Relaxed structures from a DFT study of the 30° Shockley partial in CdTe (F-43m)

They can include metastable forms and reference structures, such as a clean host or a free molecule. Learned potentials proposed many of the starting structures, and made any amorphous part.

A clean dipole's atoms and cell (144 Cd and 144 Te atoms), relaxed in r2SCAN:
288
Lattice="24.8616 -22.7179 1.0841 23.4425 22.7179 -1.3517 0 0 9.274" pbc="T T T"
Cd 33.181 11.871 -0.666
Te 30.521 10.885 -0.551
Cd 17.085 11.753 -0.553
Te 17.121 14.618 -0.551
Te 27.889 7.087 -0.455
Cd 30.543 8.061 -0.529
Te 22.478 10.844 -0.489
Cd 25.154 11.8 -0.489
Te 25.173 14.639 -0.464
Cd 19.814 15.552 -0.473
Cd 27.851 15.611 -0.506
Cd 27.957 4.256 -0.359
Cd 22.487 7.998 -0.449
Te 19.878 18.405 -0.391
Te 27.897 18.444 -0.421
Cd 22.575 19.371 -0.372
Te 30.878 -0.511 -0.13
Cd 17.45 0.372 -0.055
Cd 25.52 0.468 -0.137
Cd 33.487 0.516 -0.131
Te 20.359 -4.252 0.127
Cd 31.103 -3.351 0.108
Cd 23.017 -3.312 0.06
Te 36.62 -4.212 0.203
Te 17.769 -8.037 0.344
Cd 36.599 -7.099 0.323
Cd 15.046 -3.248 0.344
Cd 12.42 -7.077 0.614
Cd 39.33 -3.387 0.607
Te 9.74 -8.034 0.731
Te 12.402 -4.282 0.69
Cd 7.137 -3.283 0.848
Te 39.591 -0.507 0.909
Te 47.586 -0.501 0.855
Cd 44.941 0.467 0.916
Te 7.233 -0.451 0.964
Cd 4.599 0.499 1.087
Te 4.872 3.332 1.326
Cd 7.596 4.251 1.337
Cd 39.954 4.378 1.323
Te 7.655 7.105 1.441
Te 39.931 7.179 1.407
Cd 37.233 0.758 1.567
Te 13.119 3.175 1.617
Te 37.252 3.513 1.638
Cd 10.373 7.975 1.553
Cd 34.539 8.132 1.628
Te 34.535 10.94 1.643
Cd 13.069 11.782 1.641
Te 15.762 7.033 1.734
Cd 15.778 4.165 1.784
Te 31.902 7.115 1.786
Cd 18.441 7.972 1.82
Te 18.443 10.831 1.772
Te 26.505 10.864 1.829
Cd 21.124 11.773 1.827
Cd 29.174 11.833 1.772
Te 21.154 14.623 1.846
Te 29.182 14.661 1.806
Te 21.267 3.299 1.936
Cd 31.936 4.296 1.869
Te 23.86 7.078 1.876
Cd 26.527 8.029 1.861
Cd 23.838 15.58 1.858
Te 23.895 18.422 1.94
Cd 26.582 19.4 1.906
Cd 13.597 0.304 1.988
Te 29.312 3.292 1.967
Cd 23.93 4.238 1.969
Te 26.877 -0.492 2.191
Te 34.87 -0.504 2.2
Cd 21.511 0.472 2.174
Cd 29.523 0.467 2.173
Te 18.875 -0.488 2.259
Cd 24.402 -18.446 2.441
Te 24.384 -4.257 2.383
Te 32.496 -4.269 2.441
Cd 27.052 -3.326 2.374
Te 21.714 -19.423 2.514
Te 24.473 -15.609 2.528
Cd 27.161 -14.659 2.501
Te 27.178 -11.816 2.524
Cd 29.866 -10.888 2.54
Te 21.785 -8.029 2.542
Te 29.853 -8.038 2.495
Cd 24.456 -7.091 2.484
Cd 35.185 -3.374 2.486
Cd 19.01 -3.311 2.453
Cd 19.178 -14.617 2.622
Te 35.246 -11.872 2.621
Cd 21.825 -10.856 2.568
Cd 32.54 -7.132 2.55
Te 16.373 -4.288 2.628
Te 19.148 -11.801 2.666
Te 37.945 -8.059 2.655
Cd 16.424 -7.097 2.672
Cd 13.775 -10.851 2.848
Cd 40.642 -7.161 2.849
Te 13.757 -8.043 2.914
Te 40.697 -4.292 2.923
Cd 43.413 -3.371 3.014
Cd 11.125 -3.281 3.035
Cd 8.413 -7.077 3.058
Te 8.441 -4.26 3.148
Te 43.591 -0.52 3.224
Cd 40.982 0.513 3.233
Te 11.189 -0.477 3.329
Cd 8.58 0.532 3.264
Te 3.265 -0.476 3.398
Cd 0.619 0.479 3.45
Te 41.184 3.316 3.625
Te 8.95 3.342 3.663
Cd 38.592 8.119 3.739
Cd 11.72 4.173 3.865
Te 11.702 7.042 3.896
Te 35.905 7.213 3.936
Cd 35.857 4.419 3.97
Cd 14.398 7.949 4.049
Te 14.407 10.826 3.974
Cd 33.182 11.874 3.971
Te 17.213 3.279 4.146
Cd 30.543 8.062 4.107
Te 22.479 10.849 4.149
Te 30.522 10.886 4.085
Cd 17.09 11.76 4.087
Cd 25.156 11.803 4.149
Te 17.123 14.623 4.087
Cd 27.852 15.613 4.131
Te 33.288 3.32 4.195
Cd 19.88 4.22 4.244
Te 19.817 7.068 4.152
Te 27.889 7.087 4.18
Cd 22.492 8.005 4.191
Te 25.174 14.642 4.173
Cd 19.816 15.554 4.166
Te 19.879 18.406 4.247
Te 27.898 18.445 4.213
Te 25.306 3.297 4.299
Cd 27.956 4.256 4.277
Cd 22.576 19.371 4.266
Te 14.906 -0.507 4.498
Te 22.875 -0.482 4.502
Te 30.877 -0.509 4.507
Cd 25.523 0.469 4.498
Cd 33.486 0.516 4.507
Cd 17.526 0.468 4.581
Cd 28.41 -18.445 4.733
Te 28.424 -4.264 4.703
Cd 23.026 -3.312 4.698
Cd 31.101 -3.349 4.744
Te 25.711 -19.405 4.755
Cd 20.429 -18.435 4.84
Te 28.491 -15.601 4.817
Cd 31.192 -14.676 4.848
Cd 25.835 -10.874 4.842
Te 25.809 -8.035 4.806
Cd 28.487 -7.109 4.806
Te 20.372 -4.262 4.77
Te 36.62 -4.214 4.84
Te 20.472 -15.608 4.932
Cd 23.154 -14.649 4.851
Te 23.155 -11.816 4.884
Te 31.214 -11.822 4.862
Cd 33.916 -10.924 4.941
Te 33.916 -8.052 4.877
Cd 20.436 -7.085 4.865
Cd 15.03 -3.284 4.945
Cd 17.806 -10.859 4.994
Te 17.774 -8.044 4.985
Cd 36.598 -7.102 4.958
Te 15.125 -11.789 5.154
Cd 39.329 -3.388 5.243
Cd 12.422 -7.086 5.25
Te 12.397 -4.282 5.349
Te 9.739 -8.031 5.37
Cd 7.14 -3.288 5.477
Te 39.592 -0.508 5.545
Te 47.583 -0.502 5.494
Te 7.249 -0.454 5.589
Cd 44.939 0.467 5.554
Cd 4.612 0.5 5.722
Cd 12.496 0.299 5.829
Te 4.882 3.332 5.962
Cd 7.612 4.246 5.995
Cd 39.954 4.378 5.96
Te 39.931 7.178 6.044
Te 7.66 7.101 6.087
Cd 37.234 0.758 6.203
Te 13.035 3.166 6.184
Cd 10.383 7.955 6.236
Te 37.253 3.513 6.275
Cd 34.539 8.133 6.264
Te 34.535 10.941 6.28
Cd 13.065 11.787 6.279
Cd 15.745 4.07 6.441
Te 15.739 6.969 6.375
Te 31.902 7.116 6.423
Te 18.434 10.811 6.41
Cd 29.174 11.831 6.409
Te 29.179 14.658 6.443
Cd 31.935 4.296 6.506
Te 23.864 7.078 6.513
Cd 18.408 7.946 6.461
Cd 26.531 8.029 6.498
Te 26.505 10.863 6.465
Cd 21.115 11.762 6.466
Te 21.152 14.615 6.483
Cd 23.835 15.576 6.496
Cd 26.584 19.397 6.543
Te 21.275 3.298 6.578
Te 29.311 3.293 6.603
Cd 23.937 4.24 6.608
Te 23.896 18.419 6.578
Te 26.875 -0.491 6.829
Te 34.871 -0.504 6.837
Cd 21.521 0.469 6.808
Cd 29.521 0.467 6.811
Te 18.885 -0.481 6.891
Te 24.385 -4.256 7.024
Cd 27.053 -3.325 7.013
Cd 24.399 -18.445 7.078
Cd 27.159 -14.658 7.136
Te 29.852 -8.037 7.13
Cd 24.456 -7.091 7.123
Te 32.496 -4.267 7.076
Cd 35.186 -3.375 7.122
Cd 18.994 -3.308 7.072
Te 21.712 -19.422 7.15
Te 24.471 -15.609 7.164
Te 27.177 -11.815 7.16
Cd 21.826 -10.855 7.207
Cd 29.865 -10.887 7.174
Te 21.786 -8.029 7.185
Cd 32.54 -7.13 7.182
Cd 19.178 -14.618 7.26
Te 35.247 -11.884 7.271
Te 19.149 -11.801 7.306
Te 37.944 -8.055 7.293
Cd 16.424 -7.081 7.301
Te 16.36 -4.277 7.259
Cd 13.775 -10.847 7.484
Cd 40.642 -7.16 7.487
Te 13.759 -8.04 7.553
Te 40.696 -4.291 7.561
Cd 8.408 -7.079 7.699
Cd 43.412 -3.37 7.651
Cd 11.086 -3.22 7.666
Te 8.426 -4.264 7.787
Te 43.59 -0.52 7.862
Cd 8.646 0.425 7.904
Cd 40.981 0.513 7.871
Te 3.27 -0.478 8.029
Cd 0.622 0.479 8.084
Te 11.235 -0.489 8.157
Te 8.931 3.279 8.311
Te 41.184 3.316 8.263
Cd 38.592 8.121 8.376
Cd 11.704 4.03 8.524
Te 11.71 6.947 8.549
Cd 35.856 4.42 8.606
Te 35.905 7.214 8.573
Te 14.401 10.814 8.606
Cd 14.38 7.937 8.672
Te 17.201 3.227 8.791
Te 33.287 3.32 8.831
Te 19.813 7.055 8.784
Te 25.307 3.296 8.938
Cd 19.852 4.203 8.872
Te 14.866 -0.558 8.963
Te 22.871 -0.481 9.144
Te 28.425 -4.266 9.34
Te 25.711 -19.405 9.39
Cd 28.41 -18.446 9.365
Te 25.811 -8.035 9.443
Cd 28.489 -7.11 9.444
Cd 20.429 -18.436 9.478
Te 28.487 -15.601 9.452
Cd 23.156 -14.651 9.489
Cd 31.184 -14.67 9.481
Te 23.157 -11.817 9.521
Te 31.212 -11.816 9.497
Cd 25.837 -10.874 9.48
Te 33.914 -8.04 9.512
Cd 20.431 -7.076 9.503
Te 20.473 -15.609 9.57
Cd 17.805 -10.853 9.63
Cd 33.91 -10.907 9.571
Te 15.125 -11.788 9.79

A clean dipole's atoms and cell (144 Cd and 144 Te atoms), relaxed in r2SCAN:
288
Lattice="24.8849 -22.7208 1.1131 23.419 22.7208 -1.3787 0 0 9.274" pbc="T T T"
Cd 31.495 11.879 -0.659
Cd 15.404 11.757 -0.556
Te 15.436 14.621 -0.557
Te 31.497 14.694 -0.612
Te 26.202 7.091 -0.453
Cd 28.857 8.066 -0.525
Te 20.791 10.843 -0.49
Te 28.835 10.892 -0.548
Cd 23.467 11.801 -0.488
Te 23.488 14.641 -0.465
Cd 18.129 15.553 -0.476
Cd 26.166 15.615 -0.504
Cd 26.272 4.259 -0.353
Cd 20.799 7.997 -0.447
Te 26.212 18.449 -0.422
Cd 20.887 19.37 -0.376
Te 29.203 -0.503 -0.117
Cd 23.843 0.47 -0.123
Cd 31.812 0.521 -0.118
Cd 15.78 0.392 0.021
Te 26.757 -4.26 0.088
Cd 21.354 -3.312 0.09
Cd 29.432 -3.342 0.126
Te 18.702 -4.26 0.17
Te 34.953 -4.209 0.221
Cd 34.935 -7.096 0.342
Te 16.115 -8.059 0.383
Cd 13.404 -3.255 0.447
Cd 37.663 -3.387 0.627
Cd 10.76 -7.078 0.655
Te 43.075 -4.315 0.716
Te 10.748 -4.275 0.766
Cd 5.476 -3.285 0.882
Te 37.919 -0.507 0.928
Te 45.915 -0.504 0.874
Cd 43.269 0.463 0.934
Te 5.573 -0.449 0.983
Cd 2.933 0.502 1.099
Te 43.476 3.291 1.173
Cd 11.196 0.319 1.279
Cd 5.907 4.265 1.338
Cd 38.273 4.378 1.333
Te 38.246 7.179 1.416
Te 11.372 3.213 1.52
Cd 8.684 7.99 1.547
Cd 35.56 0.761 1.579
Te 35.571 3.515 1.644
Cd 32.853 8.137 1.634
Te 32.847 10.946 1.65
Te 14.062 6.991 1.731
Cd 30.17 15.65 1.716
Cd 14.083 4.103 1.792
Te 30.216 7.121 1.791
Cd 16.737 7.953 1.819
Te 16.752 10.817 1.769
Te 24.819 10.867 1.829
Cd 19.432 11.765 1.826
Cd 27.488 11.837 1.775
Te 19.467 14.617 1.842
Te 27.497 14.667 1.807
Te 19.584 3.294 1.94
Cd 30.253 4.301 1.876
Te 22.174 7.078 1.877
Cd 24.841 8.031 1.864
Cd 22.15 15.578 1.857
Te 22.208 18.421 1.936
Cd 24.895 19.401 1.906
Te 27.629 3.297 1.973
Cd 22.245 4.237 1.975
Te 25.201 -0.488 2.207
Te 33.197 -0.5 2.213
Cd 19.834 0.463 2.183
Cd 27.845 0.473 2.186
Te 17.203 -0.486 2.315
Te 28.074 -19.385 2.439
Te 22.719 -4.257 2.414
Cd 25.383 -3.321 2.396
Cd 22.741 -18.448 2.476
Te 30.853 -15.604 2.547
Cd 25.496 -14.656 2.527
Te 28.186 -8.031 2.516
Cd 22.791 -7.09 2.513
Te 30.827 -4.259 2.459
Cd 33.517 -3.369 2.503
Cd 17.336 -3.31 2.482
Te 22.811 -15.612 2.56
Te 33.58 -11.86 2.641
Te 25.514 -11.814 2.55
Cd 20.164 -10.857 2.603
Cd 28.199 -10.88 2.559
Te 20.123 -8.032 2.581
Cd 30.872 -7.121 2.566
Cd 17.519 -14.627 2.659
Te 17.491 -11.813 2.705
Cd 36.268 -10.931 2.747
Te 36.281 -8.054 2.676
Cd 14.772 -7.106 2.702
Te 14.716 -4.307 2.72
Cd 12.112 -10.848 2.885
Cd 38.979 -7.161 2.872
Te 39.03 -4.292 2.944
Te 12.096 -8.04 2.956
Cd 41.746 -3.373 3.036
Cd 9.46 -3.257 3.1
Te 6.778 -4.251 3.188
Te 41.919 -0.523 3.243
Cd 47.253 0.477 3.199
Cd 6.93 0.498 3.293
Cd 39.31 0.512 3.252
Te 1.599 -0.477 3.41
Te 9.541 -0.461 3.415
Cd 42.191 4.277 3.5
Te 39.503 3.316 3.636
Te 7.244 3.329 3.658
Cd 36.907 8.122 3.748
Cd 10.007 4.142 3.822
Te 10.014 7.025 3.873
Te 34.219 7.217 3.943
Cd 34.175 4.423 3.975
Cd 12.709 7.945 4.036
Te 12.719 10.823 3.964
Cd 31.495 11.879 3.978
Te 31.497 14.694 4.025
Te 18.125 7.052 4.148
Cd 28.857 8.066 4.112
Te 20.791 10.843 4.147
Te 28.835 10.892 4.089
Cd 15.404 11.757 4.081
Cd 23.467 11.801 4.149
Te 15.436 14.621 4.08
Cd 26.166 15.615 4.133
Te 15.517 3.228 4.151
Te 31.605 3.324 4.202
Cd 18.173 4.199 4.241
Te 26.202 7.091 4.184
Cd 20.799 7.997 4.19
Te 23.488 14.641 4.172
Cd 18.129 15.553 4.161
Te 26.212 18.449 4.215
Te 13.234 -0.607 4.263
Te 23.622 3.299 4.305
Cd 26.272 4.259 4.284
Cd 20.887 19.37 4.261
Te 21.198 -0.483 4.518
Te 29.203 -0.503 4.52
Cd 23.843 0.47 4.514
Cd 31.812 0.521 4.519
Te 26.757 -4.26 4.725
Cd 21.354 -3.312 4.727
Cd 15.779 0.392 4.657
Te 24.051 -19.409 4.789
Cd 26.746 -18.443 4.76
Te 26.825 -15.599 4.842
Te 24.145 -8.034 4.834
Cd 26.821 -7.104 4.829
Te 18.702 -4.26 4.807
Cd 29.432 -3.342 4.763
Cd 21.494 -14.652 4.885
Cd 29.521 -14.663 4.864
Te 21.494 -11.82 4.917
Te 29.548 -11.81 4.881
Cd 24.172 -10.872 4.87
Te 32.248 -8.034 4.894
Cd 18.771 -7.081 4.903
Te 34.953 -4.209 4.858
Te 18.814 -15.617 4.969
Cd 16.146 -10.871 5.031
Cd 32.245 -10.901 4.952
Te 16.115 -8.059 5.02
Cd 34.935 -7.096 4.979
Cd 13.404 -3.254 5.084
Te 13.461 -11.79 5.191
Cd 10.761 -7.078 5.292
Cd 37.663 -3.387 5.264
Te 10.748 -4.275 5.403
Te 43.075 -4.315 5.353
Cd 5.476 -3.286 5.519
Te 45.915 -0.505 5.511
Te 37.919 -0.507 5.565
Te 5.573 -0.449 5.621
Cd 43.269 0.463 5.571
Cd 2.933 0.502 5.737
Te 43.476 3.291 5.81
Cd 11.19 0.319 5.911
Cd 5.907 4.265 5.975
Cd 38.273 4.378 5.97
Te 38.246 7.179 6.053
Cd 35.56 0.761 6.216
Te 11.372 3.212 6.157
Cd 8.685 7.99 6.184
Te 35.571 3.515 6.281
Cd 32.853 8.137 6.271
Te 32.847 10.946 6.287
Cd 14.083 4.103 6.429
Te 14.062 6.991 6.368
Te 30.216 7.121 6.428
Te 16.752 10.816 6.406
Cd 27.488 11.837 6.412
Te 27.497 14.667 6.445
Cd 30.17 15.65 6.353
Cd 30.253 4.301 6.513
Te 22.174 7.078 6.514
Cd 16.736 7.953 6.457
Cd 24.841 8.031 6.501
Te 24.819 10.867 6.466
Cd 19.432 11.765 6.463
Te 19.466 14.617 6.479
Cd 22.15 15.578 6.494
Cd 24.895 19.401 6.543
Te 19.584 3.294 6.578
Te 27.629 3.297 6.61
Cd 22.245 4.237 6.612
Te 22.208 18.421 6.573
Te 25.201 -0.488 6.844
Cd 19.834 0.463 6.82
Cd 27.845 0.473 6.823
Te 33.197 -0.5 6.85
Cd 25.383 -3.321 7.033
Te 17.203 -0.486 6.951
Te 28.074 -19.385 7.076
Cd 22.741 -18.448 7.113
Te 22.719 -4.257 7.051
Te 30.827 -4.259 7.095
Cd 33.517 -3.369 7.14
Cd 17.336 -3.31 7.118
Te 22.811 -15.612 7.197
Te 30.853 -15.604 7.184
Cd 25.496 -14.656 7.164
Te 25.514 -11.814 7.187
Cd 20.164 -10.857 7.24
Cd 28.199 -10.88 7.196
Te 20.123 -8.032 7.218
Te 28.186 -8.031 7.153
Cd 22.791 -7.09 7.15
Cd 30.872 -7.121 7.203
Cd 17.519 -14.627 7.296
Te 33.58 -11.86 7.278
Te 17.491 -11.813 7.342
Te 36.281 -8.054 7.313
Cd 14.771 -7.106 7.339
Cd 36.268 -10.931 7.384
Te 14.716 -4.307 7.356
Cd 12.112 -10.848 7.523
Cd 38.979 -7.161 7.509
Te 12.096 -8.04 7.593
Te 39.03 -4.292 7.581
Cd 41.746 -3.373 7.673
Cd 9.46 -3.256 7.737
Te 6.779 -4.251 7.825
Cd 47.253 0.477 7.836
Te 41.919 -0.523 7.88
Cd 6.932 0.497 7.93
Cd 39.31 0.512 7.889
Te 1.598 -0.477 8.047
Te 9.543 -0.461 8.053
Cd 42.191 4.277 8.137
Te 7.244 3.328 8.295
Te 39.503 3.316 8.273
Cd 36.907 8.122 8.385
Cd 10.006 4.142 8.459
Te 10.014 7.025 8.51
Cd 34.175 4.423 8.612
Te 34.219 7.217 8.579
Te 12.719 10.823 8.601
Cd 12.709 7.945 8.673
Te 15.516 3.228 8.788
Te 31.605 3.324 8.839
Te 18.125 7.052 8.785
Te 13.235 -0.608 8.9
Te 23.622 3.298 8.942
Cd 18.173 4.199 8.878
Te 21.198 -0.483 9.155
Te 24.051 -19.409 9.426
Cd 26.746 -18.443 9.397
Te 26.825 -15.599 9.479
Cd 21.494 -14.652 9.522
Cd 29.521 -14.663 9.501
Te 29.548 -11.81 9.518
Cd 24.172 -10.872 9.507
Te 24.145 -8.034 9.471
Te 32.248 -8.034 9.531
Cd 18.771 -7.081 9.54
Cd 26.821 -7.104 9.466
Te 18.814 -15.617 9.606
Te 21.494 -11.82 9.554
Cd 32.245 -10.901 9.589
Cd 16.146 -10.87 9.668
Te 13.461 -11.79 9.828

A clean dipole's atoms and cell (142 Cd and 142 Te atoms), relaxed in r2SCAN:
284
Lattice="24.8554 -22.7157 1.1177 23.3552 22.7157 -1.4903 0 0 9.274" pbc="T T T"
Cd 31.402 11.725 -0.753
Te 31.354 14.604 -0.694
Cd 28.83 7.965 -0.61
Te 28.728 10.833 -0.637
Te 20.718 10.861 -0.571
Cd 23.405 11.804 -0.572
Cd 15.362 11.88 -0.638
Te 23.391 14.644 -0.557
Te 15.367 14.69 -0.647
Cd 18.04 15.643 -0.569
Cd 26.051 15.584 -0.596
Te 26.124 7.061 -0.525
Cd 20.793 8.038 -0.519
Te 26.106 18.434 -0.511
Cd 20.762 19.411 -0.473
Cd 26.297 4.215 -0.407
Cd 23.893 0.469 -0.201
Te 29.257 -0.432 -0.143
Cd 32.068 0.395 -0.094
Cd 29.487 -3.241 0.04
Te 18.764 -4.336 0.141
Te 34.905 -4.094 0.148
Cd 34.888 -6.883 0.258
Te 16.119 -8.119 0.477
Cd 13.31 -4.13 0.507
Cd 37.615 -3.052 0.514
Te 13.427 -11.852 0.585
Te 42.961 -4.255 0.62
Cd 10.663 -7.305 0.686
Te 10.614 -4.383 0.814
Te 45.819 -0.473 0.767
Te 37.529 -0.305 0.774
Cd 43.083 0.452 0.796
Cd 5.378 -3.307 0.92
Te 5.652 -0.47 1.087
Cd 2.934 0.509 1.118
Cd 10.387 0.847 1.096
Te 43.368 3.291 1.066
Te 11.297 3.425 1.337
Cd 37.983 4.177 1.251
Cd 5.839 4.306 1.305
Te 38.121 7.081 1.332
Cd 8.582 8.163 1.435
Te 35.441 3.155 1.514
Cd 32.818 7.984 1.533
Te 14.009 7.063 1.642
Te 32.756 10.872 1.558
Cd 30.036 15.549 1.634
Cd 14.067 4.258 1.688
Te 30.139 7.059 1.706
Cd 16.714 8.05 1.742
Te 24.727 10.846 1.745
Te 16.692 10.865 1.687
Cd 19.379 11.827 1.744
Cd 27.409 11.769 1.686
Te 27.381 14.63 1.716
Cd 30.341 4.178 1.817
Te 22.102 7.061 1.805
Cd 24.811 8 1.791
Te 19.383 14.652 1.75
Cd 22.049 15.606 1.765
Te 22.12 18.441 1.839
Cd 24.765 19.406 1.817
Te 19.519 3.265 1.858
Te 27.599 3.294 1.919
Cd 22.257 4.233 1.909
Te 17.127 -0.587 2.067
Te 25.194 -0.475 2.13
Cd 19.883 0.456 2.075
Te 33.479 -0.28 2.24
Cd 27.937 0.467 2.163
Te 22.743 -4.276 2.348
Cd 25.452 -3.298 2.32
Te 28.042 -19.384 2.418
Te 28.177 -8.002 2.449
Te 30.837 -4.164 2.37
Cd 33.545 -3.035 2.434
Cd 22.648 -18.478 2.474
Te 30.797 -15.589 2.497
Cd 25.425 -14.656 2.504
Te 25.493 -11.817 2.521
Te 33.512 -11.747 2.55
Cd 28.163 -10.829 2.502
Cd 22.824 -7.124 2.475
Cd 30.861 -6.968 2.48
Cd 17.504 -3.435 2.457
Te 22.776 -15.63 2.562
Cd 20.133 -10.956 2.607
Te 20.139 -8.086 2.581
Te 36.202 -7.965 2.593
Cd 17.417 -14.751 2.684
Te 17.464 -11.869 2.747
Cd 36.196 -10.773 2.664
Cd 14.776 -7.284 2.806
Cd 38.881 -6.996 2.784
Te 14.794 -4.343 2.821
Te 38.917 -4.197 2.837
Cd 12.081 -10.987 2.915
Cd 41.585 -3.271 2.941
Te 12.074 -8.084 2.991
Te 41.753 -0.454 3.106
Cd 38.948 0.381 3.104
Cd 47.137 0.473 3.092
Te 6.7 -4.295 3.225
Cd 9.326 -3.4 3.158
Te 1.643 -0.473 3.431
Te 9.686 -0.531 3.405
Cd 6.933 0.501 3.413
Cd 41.974 4.192 3.394
Te 7.233 3.32 3.622
Te 39.367 3.262 3.55
Cd 9.858 4.401 3.639
Cd 36.788 7.968 3.661
Cd 34.326 4.207 3.838
Te 34.123 7.104 3.844
Te 9.956 7.188 3.758
Cd 12.656 8.096 3.944
Te 12.679 10.906 3.878
Cd 31.401 11.725 3.884
Te 31.354 14.603 3.943
Te 15.46 3.315 4.046
Cd 28.83 7.965 4.027
Te 28.728 10.833 4
Cd 15.362 11.88 3.999
Te 15.367 14.69 3.99
Cd 26.051 15.584 4.041
Te 31.603 3.268 4.141
Te 18.074 7.096 4.071
Te 26.124 7.061 4.112
Cd 20.793 8.038 4.118
Te 20.718 10.861 4.066
Cd 23.405 11.804 4.065
Te 23.391 14.644 4.08
Cd 18.04 15.643 4.068
Te 26.106 18.434 4.126
Te 23.568 3.286 4.238
Cd 26.297 4.215 4.231
Cd 18.233 4.302 4.157
Cd 20.762 19.411 4.164
Te 21.161 -0.505 4.408
Cd 23.893 0.469 4.436
Cd 16.369 0.745 4.376
Te 29.257 -0.432 4.494
Cd 32.068 0.395 4.543
Te 26.767 -4.234 4.646
Cd 26.667 -18.429 4.741
Cd 21.461 -3.33 4.662
Cd 29.487 -3.241 4.677
Te 24.025 -19.408 4.785
Te 26.784 -15.597 4.818
Cd 29.439 -14.611 4.817
Te 29.511 -11.787 4.823
Cd 24.146 -10.89 4.841
Te 24.15 -8.045 4.795
Te 32.206 -7.941 4.808
Cd 26.839 -7.062 4.763
Te 18.764 -4.336 4.778
Te 34.905 -4.094 4.785
Cd 21.415 -14.715 4.887
Te 21.479 -11.854 4.921
Cd 32.172 -10.75 4.862
Cd 18.802 -7.221 4.902
Cd 34.888 -6.883 4.895
Te 18.769 -15.652 4.992
Cd 16.107 -11.013 5.074
Te 16.119 -8.119 5.114
Cd 13.31 -4.131 5.144
Te 13.427 -11.852 5.222
Cd 37.615 -3.052 5.151
Cd 10.663 -7.306 5.323
Te 42.961 -4.255 5.257
Te 45.819 -0.473 5.404
Te 37.529 -0.305 5.411
Cd 43.083 0.452 5.433
Te 10.614 -4.383 5.451
Cd 5.378 -3.306 5.557
Te 5.652 -0.47 5.725
Cd 10.387 0.847 5.733
Te 43.368 3.291 5.703
Cd 2.934 0.509 5.755
Cd 37.983 4.177 5.888
Cd 5.839 4.306 5.942
Te 11.297 3.425 5.974
Te 38.121 7.081 5.969
Cd 8.582 8.163 6.072
Te 35.441 3.155 6.151
Cd 32.818 7.984 6.17
Te 32.756 10.872 6.195
Cd 14.067 4.258 6.325
Te 14.009 7.063 6.28
Te 30.139 7.059 6.343
Te 16.692 10.865 6.324
Cd 27.409 11.769 6.323
Cd 30.036 15.549 6.271
Te 22.102 7.061 6.442
Cd 16.714 8.05 6.379
Cd 24.811 8 6.428
Te 24.727 10.846 6.382
Cd 19.379 11.827 6.381
Te 27.381 14.63 6.354
Te 19.383 14.652 6.387
Cd 22.049 15.606 6.402
Te 19.519 3.266 6.495
Cd 22.258 4.233 6.546
Cd 30.341 4.178 6.454
Te 22.12 18.441 6.476
Cd 24.765 19.406 6.454
Te 27.599 3.294 6.556
Te 17.127 -0.587 6.704
Cd 19.883 0.456 6.713
Te 25.194 -0.475 6.767
Cd 27.937 0.467 6.8
Te 33.479 -0.28 6.877
Te 22.743 -4.276 6.985
Te 30.837 -4.164 7.007
Cd 25.452 -3.298 6.957
Te 28.042 -19.384 7.055
Cd 22.648 -18.478 7.111
Te 30.797 -15.589 7.134
Cd 25.425 -14.656 7.141
Cd 28.163 -10.829 7.139
Te 28.177 -8.002 7.086
Cd 22.824 -7.124 7.112
Cd 30.861 -6.968 7.117
Cd 17.504 -3.435 7.093
Cd 33.545 -3.035 7.071
Te 22.776 -15.63 7.199
Te 25.493 -11.817 7.158
Te 33.512 -11.747 7.187
Cd 20.133 -10.956 7.244
Te 20.139 -8.086 7.218
Te 36.202 -7.965 7.23
Cd 17.417 -14.751 7.321
Cd 36.196 -10.773 7.301
Te 17.464 -11.869 7.384
Cd 14.776 -7.284 7.443
Cd 38.881 -6.996 7.422
Te 14.794 -4.343 7.458
Te 38.917 -4.197 7.474
Cd 12.081 -10.987 7.552
Te 12.074 -8.084 7.628
Cd 41.585 -3.271 7.579
Te 41.753 -0.454 7.743
Cd 38.949 0.381 7.742
Cd 47.137 0.473 7.729
Cd 9.326 -3.401 7.795
Te 6.7 -4.295 7.863
Te 9.686 -0.531 8.042
Cd 41.974 4.191 8.031
Te 1.643 -0.473 8.068
Cd 6.933 0.501 8.05
Te 39.367 3.262 8.188
Te 7.233 3.32 8.259
Cd 9.858 4.401 8.276
Cd 36.788 7.968 8.298
Te 9.956 7.188 8.395
Cd 34.326 4.207 8.475
Te 34.123 7.104 8.481
Te 12.679 10.906 8.515
Cd 12.656 8.096 8.581
Te 15.46 3.315 8.683
Te 18.074 7.096 8.708
Te 31.603 3.268 8.778
Cd 18.233 4.302 8.794
Te 23.568 3.286 8.875
Te 21.161 -0.505 9.045
Cd 16.368 0.744 9.013
Te 26.768 -4.234 9.283
Cd 21.461 -3.33 9.299
Te 24.025 -19.408 9.422
Cd 26.667 -18.429 9.378
Te 24.15 -8.045 9.432
Te 32.205 -7.941 9.445
Cd 26.839 -7.062 9.4
Te 26.784 -15.597 9.456
Cd 21.415 -14.715 9.525
Cd 29.439 -14.611 9.454
Te 29.511 -11.787 9.46
Cd 24.146 -10.89 9.478
Cd 32.172 -10.75 9.499
Cd 18.802 -7.221 9.539
Te 18.769 -15.652 9.629
Te 21.479 -11.854 9.558
Cd 16.107 -11.013 9.711

The stacking fault alone (6 Cd and 6 Te atoms), relaxed in r2SCAN:
12
Lattice="4.0158 0 2.3185 -1.3386 22.731 -2.3185 0 0 4.637" pbc="T T T"
Cd 2.008 8.052 1.159
Te 2.008 10.892 1.159
Cd -0.67 15.623 1.159
Te -0.67 18.463 1.159
Cd 2.008 19.412 1.159
Te 2.008 22.257 1.159
Cd 0.669 0.477 3.478
Te 0.669 3.321 3.478
Cd 3.346 4.268 3.478
Te 3.346 7.107 3.478
Cd 0.669 11.838 3.478
Te 0.669 14.677 3.478
